Relaxed surfaces of Fe5Ni3 (P4/mmm)

Miller indices refer to the conventional cell with roughly a = 5.0 Å, c = 3.6 Å. A slab's termination, or an adsorbate's site, needn't be the most stable one. Unless it was free, the lattice is the bulk crystal's, which may come from another functional.

A (201) slab (25 Fe and 15 Ni atoms, net moment 83.8 μB), relaxed in r2SCAN:
40
Lattice="5.0425 0 0 0 8.7894 0 0 0 22.4202" pbc="T T F"
Fe 0 6.075 6.954
Fe 1.26 3.871 7.063
Fe 3.783 3.871 7.063
Ni 2.521 6.076 7.137
Fe 1.265 8.315 7.09
Fe 3.777 8.315 7.09
Ni 0 1.675 7.155
Ni 2.521 1.682 7.18
Fe 0 0.077 9.149
Ni 0 4.489 9.086
Ni 2.521 4.472 9.127
Fe 1.258 6.67 9.148
Fe 3.785 6.67 9.148
Ni 2.521 0.086 9.168
Fe 1.269 2.306 9.154
Fe 3.773 2.306 9.154
Fe 1.266 0.788 11.246
Fe 3.776 0.788 11.246
Fe 0 3.004 11.21
Ni 2.521 3.004 11.21
Fe 1.266 5.219 11.175
Fe 3.776 5.219 11.175
Ni 0 7.398 11.21
Ni 2.521 7.398 11.21
Ni 0 1.518 13.334
Ni 2.521 1.536 13.293
Fe 1.269 3.701 13.266
Fe 3.773 3.701 13.266
Fe 0 5.93 13.271
Ni 2.521 5.921 13.252
Fe 1.258 8.127 13.272
Fe 3.785 8.127 13.272
Ni 2.521 4.326 15.24
Ni 0 4.333 15.266
Fe 1.265 6.482 15.33
Fe 3.777 6.482 15.33
Ni 2.521 8.721 15.284
Fe 1.26 2.136 15.357
Fe 3.783 2.136 15.357
Fe 0 8.722 15.466

A (100) slab (15 Fe and 9 Ni atoms, net moment 50.4 μB), relaxed in r2SCAN with the first 8 atoms held:
24
Lattice="3.5996 0 0 0 5.0425 0 0 0 27.9946" pbc="T T F"
Fe 0 0 12.112
Ni 0 2.521 12.112
Fe 1.8 1.273 13.385
Fe 1.8 3.77 13.385
Ni 0 0 14.634
Ni 0 2.521 14.634
Fe 1.8 1.273 15.882
Fe 1.8 3.77 15.882
Fe 0 0 6.951
Ni 0 2.521 7.2
Fe 1.8 1.242 8.267
Fe 1.8 3.8 8.267
Ni 0 0 9.535
Ni 0 2.521 9.608
Fe 1.8 1.261 10.827
Fe 1.8 3.782 10.827
Fe 0 0 17.168
Ni 0 2.521 17.155
Fe 1.8 1.277 18.42
Fe 1.8 3.765 18.42
Ni 0 0 19.726
Ni 0 2.521 19.685
Fe 1.8 1.26 20.789
Fe 1.8 3.782 20.789

A (101) slab (40 Fe and 24 Ni atoms, net moment 132.9 μB), relaxed in r2SCAN:
64
Lattice="5.0425 0 0 0 12.3909 0 0 0 25.8588" pbc="T T F"
Fe 0 12.382 7.205
Ni 2.521 0.248 7.308
Fe 1.249 2.205 7.837
Fe 3.793 2.205 7.837
Fe 1.231 8.462 7.98
Fe 3.811 8.462 7.98
Ni 0 4.211 8.532
Ni 2.521 4.189 8.56
Ni 0 10.442 8.594
Ni 2.521 10.459 8.628
Fe 1.266 6.255 9.166
Fe 3.776 6.255 9.166
Fe 1.258 0.086 9.369
Fe 3.784 0.086 9.369
Fe 0 2.167 10.001
Ni 2.521 2.152 10.018
Fe 0 8.277 10.031
Ni 2.521 8.307 10.032
Fe 1.272 4.276 10.659
Fe 3.771 4.276 10.659
Fe 1.263 10.375 10.775
Fe 3.78 10.375 10.775
Ni 0 6.274 11.437
Ni 2.521 6.271 11.43
Ni 0 0.055 11.519
Ni 2.521 0.053 11.514
Fe 1.267 2.114 12.173
Fe 3.776 2.114 12.173
Fe 1.273 8.311 12.238
Fe 3.769 8.311 12.238
Fe 0 4.177 12.857
Ni 2.521 4.173 12.869
Fe 0 10.384 13.001
Ni 2.521 10.387 12.99
Fe 1.273 6.25 13.62
Fe 3.769 6.25 13.62
Fe 1.267 0.056 13.686
Fe 3.776 0.056 13.686
Ni 0 2.115 14.34
Ni 2.521 2.117 14.344
Ni 0 8.287 14.421
Ni 2.521 8.29 14.429
Fe 1.263 4.185 15.083
Fe 3.78 4.185 15.083
Fe 1.272 10.285 15.2
Fe 3.771 10.285 15.2
Ni 2.521 0.018 15.841
Fe 0 6.283 15.828
Ni 2.521 6.254 15.827
Fe 0 0.003 15.857
Fe 1.258 2.084 16.489
Fe 3.784 2.084 16.489
Fe 1.266 8.306 16.693
Fe 3.776 8.306 16.693
Ni 2.521 4.101 17.231
Ni 0 4.119 17.265
Ni 0 10.35 17.326
Ni 2.521 10.372 17.298
Fe 1.231 6.098 17.879
Fe 3.811 6.098 17.879
Fe 1.249 12.356 18.022
Fe 3.793 12.356 18.022
Ni 2.521 1.922 18.55
Fe 0 2.179 18.654

A (001) slab (15 Fe and 9 Ni atoms, net moment 50 μB), relaxed in r2SCAN with the first 8 atoms held:
24
Lattice="5.0425 0 0 0 5.0425 0 0 0 23.1389" pbc="T T F"
Fe 0 0 10.67
Ni 2.521 0 10.67
Ni 0 2.521 10.67
Ni 2.521 2.521 10.67
Fe 1.273 1.273 12.469
Fe 3.77 1.273 12.469
Fe 1.273 3.77 12.469
Fe 3.77 3.77 12.469
Fe 0 0 6.936
Ni 2.521 0 7.185
Ni 0 2.521 7.185
Ni 2.521 2.521 7.179
Fe 1.259 1.259 8.859
Fe 3.783 1.259 8.859
Fe 1.259 3.783 8.859
Fe 3.783 3.783 8.859
Fe 0 0 14.271
Ni 2.521 0 14.259
Ni 0 2.521 14.259
Ni 2.521 2.521 14.272
Fe 1.26 1.26 16.033
Fe 3.782 1.26 16.033
Fe 1.26 3.782 16.033
Fe 3.782 3.782 16.033
